Relaxed structures: Pm-3m LuPd(111) on Pnnm CaCl2(010)

5 cells of LuPd(111) on 4 of CaCl2(010), with [1-21] along [001]; the film is strained by +3.4% and −0.4% in the plane and −1.2% along its normal. The learned potential PET-MAD placed the film on the substrate, for up to three pairs of terminations. DFT then relaxed up to 6 Å on each side of the interface, with the rest of the substrate held and the rest of the film rigid, and the same atoms of each slab alone.

The interface (24 Ca, 48 Cl, 30 Lu and 30 Pd atoms), relaxed in r2SCAN+rVV10:
132
Lattice="-8.2848 0 0 -4.1424 -12.407 0 0 0 44.8" pbc="T T F"
Cl -8.28 -8.216 7.295
Cl -4.138 -8.216 7.295
Cl -8.28 -2.012 7.295
Cl -4.138 -2.012 7.295
Ca -10.353 -9.259 8.581
Ca -6.211 -9.259 8.581
Ca -6.211 -3.056 8.581
Ca -2.068 -3.056 8.581
Cl -8.281 -10.863 9.536
Cl -4.138 -10.863 9.536
Cl -8.281 -4.66 9.536
Cl -4.138 -4.66 9.536
Cl -10.355 -7.701 10.784
Cl -6.212 -7.701 10.784
Cl -6.212 -1.497 10.784
Cl -2.07 -1.497 10.784
Ca -8.285 -6.203 11.774
Ca -4.142 -6.203 11.774
Ca -4.142 0 11.774
Ca 0 0 11.774
Cl -10.356 -10.984 12.847
Cl -6.214 -10.984 12.847
Cl -6.214 -4.78 12.847
Cl -2.071 -4.78 12.847
Cl -8.285 -7.882 13.922
Cl -4.142 -7.882 13.922
Cl -8.285 -1.679 13.922
Cl -4.142 -1.679 13.922
Ca -10.356 -9.305 15.002
Ca -6.214 -9.305 15.002
Ca -6.214 -3.102 15.002
Ca -2.071 -3.102 15.002
Cl -8.285 -10.728 16.083
Cl -4.142 -10.728 16.083
Cl -8.285 -4.525 16.083
Cl -4.142 -4.525 16.083
Cl -10.356 -7.627 17.157
Cl -6.214 -7.627 17.157
Cl -6.214 -1.423 17.157
Cl -2.071 -1.423 17.157
Ca -8.285 -6.204 18.238
Ca -4.142 -6.204 18.238
Ca -4.142 0 18.238
Ca 0 0 18.238
Cl -10.356 -10.984 19.319
Cl -6.214 -10.984 19.319
Cl -6.214 -4.78 19.319
Cl -2.071 -4.78 19.319
Cl -8.285 -7.882 20.393
Cl -4.142 -7.882 20.393
Cl -8.285 -1.679 20.393
Cl -4.142 -1.679 20.393
Ca -6.233 -3.11 21.425
Ca -10.372 -9.326 21.494
Ca -6.21 -9.279 21.477
Ca -2.062 -3.11 21.461
Cl -8.255 -10.833 22.334
Cl -8.276 -4.63 22.381
Cl -4.177 -4.585 22.439
Cl -4.195 -10.688 22.622
Cl -6.398 -1.312 23.486
Cl -10.301 -7.517 23.582
Cl -1.928 -1.411 23.618
Cl -6.276 -7.658 23.847
Ca -4.193 -0.155 24.411
Ca -4.123 -6.205 24.65
Ca -8.294 -6.013 24.726
Ca -12.36 -12.32 24.958
Cl -10.179 -10.57 25.193
Cl -2.143 -4.379 25.265
Cl -6.292 -4.13 25.306
Cl -6.437 -10.966 25.484
Pd -1.046 -2.161 27.218
Pd -4.873 -9.791 27.288
Pd -9.289 -7.347 27.29
Pd -5.129 -5.348 27.299
Pd -5.285 -0.345 27.273
Lu -6.541 -2.755 27.648
Lu -10.437 -9.98 27.719
Lu -6.566 -12.242 27.838
Lu -2.318 -4.884 27.806
Lu -6.535 -7.613 27.94
Pd -3.689 -7.473 28.716
Pd -7.886 -0.023 28.669
Pd -3.766 -2.492 28.841
Pd -7.867 -5.029 28.955
Pd -7.871 -9.969 29.099
Lu -0.936 -2.436 29.812
Lu -4.964 -9.975 29.88
Lu -9.277 -7.453 29.875
Lu -5.058 -5.045 29.892
Lu -5.162 -0.099 29.856
Pd -2.308 -4.97 30.737
Pd -6.467 -2.561 30.669
Pd -2.334 -0.014 30.74
Pd -10.561 -9.956 30.754
Pd -6.482 -7.512 30.785
Lu -3.701 -7.481 31.737
Lu -7.85 -4.971 31.74
Lu -3.706 -2.522 31.709
Lu -7.854 -0.048 31.736
Lu -7.836 -9.978 31.783
Pd -5.088 -9.967 32.716
Pd -9.231 -7.486 32.716
Pd -5.088 -5.004 32.716
Pd -0.946 -2.523 32.716
Pd -5.088 -0.042 32.716
Lu -10.604 -9.967 33.655
Lu -6.462 -7.486 33.655
Lu -2.319 -5.004 33.655
Lu -6.462 -2.523 33.655
Lu -2.319 -0.041 33.655
Pd -7.845 -9.966 34.751
Pd -3.703 -7.484 34.751
Pd -7.845 -5.003 34.751
Pd -3.703 -2.522 34.751
Pd -7.845 -0.04 34.751
Lu -5.081 -9.967 35.578
Lu -9.224 -7.485 35.578
Lu -5.081 -5.004 35.578
Lu -0.939 -2.522 35.578
Lu -5.081 -0.041 35.578
Pd -10.607 -9.969 36.507
Pd -6.465 -7.488 36.507
Pd -2.323 -5.006 36.507
Pd -6.465 -2.525 36.507
Pd -2.323 -0.044 36.507
Lu -7.866 -9.965 37.499
Lu -3.723 -7.483 37.499
Lu -7.866 -5.002 37.499
Lu -3.723 -2.52 37.499
Lu -7.866 -0.039 37.499

The strained slab of Pm-3m LuPd(111) alone (30 Lu and 30 Pd atoms), relaxed in r2SCAN+rVV10:
60
Lattice="-8.2848 0 0 -4.1424 -12.407 0 0 0 24" pbc="T T F"
Pd -5.136 -9.961 6.911
Pd -9.279 -7.475 6.911
Pd -5.138 -4.997 6.911
Pd -0.996 -2.514 6.911
Pd -5.139 -0.034 6.911
Lu -10.598 -9.955 7.437
Lu -6.457 -7.476 7.437
Lu -2.316 -4.992 7.438
Lu -6.458 -2.513 7.437
Lu -2.316 -0.03 7.438
Pd -7.841 -9.951 8.5
Pd -3.699 -7.47 8.499
Pd -7.843 -4.989 8.498
Pd -3.701 -2.507 8.499
Pd -7.843 -0.025 8.497
Lu -5.072 -9.953 9.485
Lu -9.215 -7.471 9.485
Lu -5.074 -4.991 9.485
Lu -0.931 -2.508 9.485
Lu -5.075 -0.028 9.485
Pd -10.583 -9.952 10.316
Pd -6.441 -7.471 10.317
Pd -2.299 -4.989 10.317
Pd -6.442 -2.509 10.317
Pd -2.3 -0.026 10.317
Lu -7.843 -9.947 11.348
Lu -3.7 -7.466 11.348
Lu -7.843 -4.984 11.348
Lu -3.701 -2.503 11.348
Lu -7.843 -0.022 11.348
Pd -5.088 -9.944 12.334
Pd -9.23 -7.462 12.334
Pd -5.088 -4.981 12.334
Pd -0.945 -2.5 12.334
Pd -5.088 -0.018 12.334
Lu -10.603 -9.944 13.274
Lu -6.461 -7.462 13.274
Lu -2.318 -4.981 13.274
Lu -6.461 -2.499 13.274
Lu -2.318 -0.018 13.274
Pd -7.845 -9.942 14.369
Pd -3.702 -7.461 14.369
Pd -7.845 -4.979 14.369
Pd -3.702 -2.498 14.369
Pd -7.845 -0.017 14.369
Lu -5.081 -9.943 15.197
Lu -9.223 -7.462 15.197
Lu -5.081 -4.98 15.197
Lu -0.938 -2.499 15.197
Lu -5.081 -0.018 15.197
Pd -10.607 -9.946 16.125
Pd -6.464 -7.465 16.125
Pd -2.322 -4.983 16.125
Pd -6.464 -2.502 16.125
Pd -2.322 -0.02 16.125
Lu -7.865 -9.941 17.117
Lu -3.723 -7.46 17.117
Lu -7.865 -4.978 17.117
Lu -3.722 -2.497 17.117
Lu -7.865 -0.016 17.117

The interface (24 Ca, 48 Cl, 30 Lu and 30 Pd atoms), relaxed in r2SCAN+rVV10:
132
Lattice="-8.2848 0 0 -4.1424 -12.407 0 0 0 44.8" pbc="T T F"
Cl -8.28 -8.216 7.167
Cl -4.138 -8.216 7.167
Cl -8.28 -2.012 7.167
Cl -4.138 -2.012 7.167
Ca -10.353 -9.259 8.453
Ca -6.211 -9.259 8.453
Ca -6.211 -3.056 8.453
Ca -2.068 -3.056 8.453
Cl -8.281 -10.863 9.409
Cl -4.138 -10.863 9.409
Cl -8.281 -4.66 9.409
Cl -4.138 -4.66 9.409
Cl -10.355 -7.701 10.656
Cl -6.212 -7.701 10.656
Cl -6.212 -1.497 10.656
Cl -2.07 -1.497 10.656
Ca -8.285 -6.203 11.647
Ca -4.142 -6.203 11.647
Ca -4.142 0 11.647
Ca 0 0 11.647
Cl -10.356 -10.984 12.72
Cl -6.214 -10.984 12.72
Cl -6.214 -4.78 12.72
Cl -2.071 -4.78 12.72
Cl -8.285 -7.882 13.794
Cl -4.142 -7.882 13.794
Cl -8.285 -1.679 13.794
Cl -4.142 -1.679 13.794
Ca -10.356 -9.305 14.875
Ca -6.214 -9.305 14.875
Ca -6.214 -3.102 14.875
Ca -2.071 -3.102 14.875
Cl -8.285 -10.728 15.955
Cl -4.142 -10.728 15.955
Cl -8.285 -4.525 15.955
Cl -4.142 -4.525 15.955
Cl -10.356 -7.627 17.03
Cl -6.214 -7.627 17.03
Cl -6.214 -1.423 17.03
Cl -2.071 -1.423 17.03
Ca -8.285 -6.204 18.11
Ca -4.142 -6.204 18.11
Ca -4.142 0 18.11
Ca 0 0 18.11
Cl -10.356 -10.984 19.191
Cl -6.214 -10.984 19.191
Cl -6.214 -4.78 19.191
Cl -2.071 -4.78 19.191
Cl -8.285 -7.882 20.266
Cl -4.142 -7.882 20.266
Cl -8.285 -1.679 20.266
Cl -4.142 -1.679 20.266
Ca -6.223 -9.316 21.247
Ca -6.207 -3.12 21.315
Ca -10.358 -9.279 21.439
Ca -2.068 -3.131 21.359
Cl -8.229 -10.799 22.222
Cl -4.169 -4.71 22.223
Cl -8.243 -4.602 22.329
Cl -4.233 -10.65 22.421
Cl -6.344 -1.238 23.305
Cl -2.009 -1.324 23.429
Cl -10.2 -7.372 23.502
Ca -4.23 -0.049 24.398
Cl -6.357 -7.637 24.562
Ca -4.062 -6.139 24.64
Ca -12.361 -12.307 24.723
Cl -10.266 -10.476 24.885
Ca -8.279 -5.682 24.858
Cl -6.005 -4.084 25.042
Cl -2.241 -4.204 25.059
Cl -6.349 -10.924 25.298
Lu -6.359 -2.73 27.283
Lu -10.577 -9.901 27.372
Lu -6.342 -7.747 27.361
Lu -6.392 -12.217 27.567
Lu -2.3 -4.713 27.575
Pd -3.68 -7.405 28.217
Pd -7.793 -0.032 28.163
Pd -7.822 -5.038 28.306
Pd -3.699 -2.386 28.409
Pd -7.83 -9.911 28.535
Lu -9.186 -7.392 29.187
Lu -5.117 -0.055 29.204
Lu -5.071 -5.105 29.294
Lu -0.798 -2.375 29.287
Lu -4.937 -9.938 29.427
Pd -6.379 -2.521 30.132
Pd -10.494 -9.936 30.211
Pd -6.427 -7.483 30.168
Pd -2.257 -5.029 30.3
Pd -2.303 -0.034 30.291
Lu -7.786 -9.932 31.235
Lu -3.607 -7.47 31.204
Lu -7.776 -4.946 31.184
Lu -3.64 -2.536 31.173
Lu -7.742 -0.008 31.219
Pd -9.122 -7.42 32.071
Pd -4.999 -5.002 32.112
Pd -0.855 -2.465 32.104
Pd -4.987 -0.04 32.082
Pd -4.993 -9.943 32.179
Lu -10.516 -9.941 33.126
Lu -6.374 -7.46 33.126
Lu -2.232 -4.979 33.126
Lu -6.374 -2.497 33.126
Lu -2.232 -0.016 33.126
Pd -7.766 -9.941 34.18
Pd -3.623 -7.46 34.18
Pd -7.766 -4.978 34.18
Pd -3.623 -2.497 34.18
Pd -7.766 -0.015 34.18
Lu -4.998 -9.94 35.005
Lu -9.141 -7.459 35.005
Lu -4.998 -4.978 35.005
Lu -0.856 -2.496 35.005
Lu -4.998 -0.015 35.005
Pd -10.517 -9.939 35.992
Pd -6.374 -7.457 35.992
Pd -2.232 -4.976 35.992
Pd -6.374 -2.494 35.992
Pd -2.232 -0.013 35.992
Lu -7.754 -9.942 37.074
Lu -3.612 -7.461 37.074
Lu -7.754 -4.979 37.074
Lu -3.612 -2.498 37.074
Lu -7.754 -0.017 37.074
Pd -4.948 -9.947 37.62
Pd -9.09 -7.466 37.62
Pd -4.948 -4.984 37.62
Pd -9.09 -2.503 37.62
Pd -4.948 -0.022 37.62

The strained slab of Pm-3m LuPd(111) alone (30 Lu and 30 Pd atoms), relaxed in r2SCAN+rVV10:
60
Lattice="-8.2848 0 0 -4.1424 -12.407 0 0 0 24" pbc="T T F"
Lu -10.525 -9.95 6.915
Lu -6.383 -7.469 6.915
Lu -2.241 -4.987 6.915
Lu -6.383 -2.506 6.915
Lu -2.241 -0.025 6.915
Pd -7.789 -9.945 7.881
Pd -3.647 -7.464 7.881
Pd -7.789 -4.982 7.881
Pd -3.647 -2.501 7.881
Pd -7.789 -0.019 7.881
Lu -5.019 -9.945 8.792
Lu -9.162 -7.464 8.792
Lu -5.019 -4.982 8.792
Lu -0.877 -2.501 8.792
Lu -5.019 -0.019 8.792
Pd -10.529 -9.949 9.645
Pd -6.387 -7.468 9.645
Pd -2.244 -4.986 9.645
Pd -6.387 -2.505 9.645
Pd -2.244 -0.023 9.645
Lu -7.777 -9.937 10.701
Lu -3.635 -7.456 10.701
Lu -7.777 -4.974 10.701
Lu -3.635 -2.493 10.701
Lu -7.777 -0.011 10.701
Pd -5.007 -9.93 11.613
Pd -9.149 -7.449 11.613
Pd -5.007 -4.968 11.613
Pd -0.864 -2.486 11.613
Pd -5.007 -0.005 11.613
Lu -10.538 -9.934 12.616
Lu -6.396 -7.453 12.616
Lu -2.253 -4.971 12.616
Lu -6.396 -2.49 12.616
Lu -2.253 -0.009 12.616
Pd -7.788 -9.934 13.67
Pd -3.645 -7.452 13.67
Pd -7.788 -4.971 13.67
Pd -3.645 -2.489 13.67
Pd -7.788 -0.008 13.67
Lu -5.02 -9.933 14.494
Lu -9.163 -7.452 14.494
Lu -5.02 -4.97 14.494
Lu -0.878 -2.489 14.494
Lu -5.02 -0.007 14.494
Pd -10.539 -9.931 15.482
Pd -6.396 -7.45 15.482
Pd -2.254 -4.968 15.482
Pd -6.396 -2.487 15.482
Pd -2.254 -0.006 15.482
Lu -7.776 -9.935 16.563
Lu -3.634 -7.453 16.563
Lu -7.776 -4.972 16.563
Lu -3.634 -2.491 16.563
Lu -7.776 -0.009 16.563
Pd -4.97 -9.94 17.109
Pd -9.112 -7.458 17.109
Pd -4.97 -4.977 17.109
Pd -9.112 -2.496 17.109
Pd -4.97 -0.014 17.109
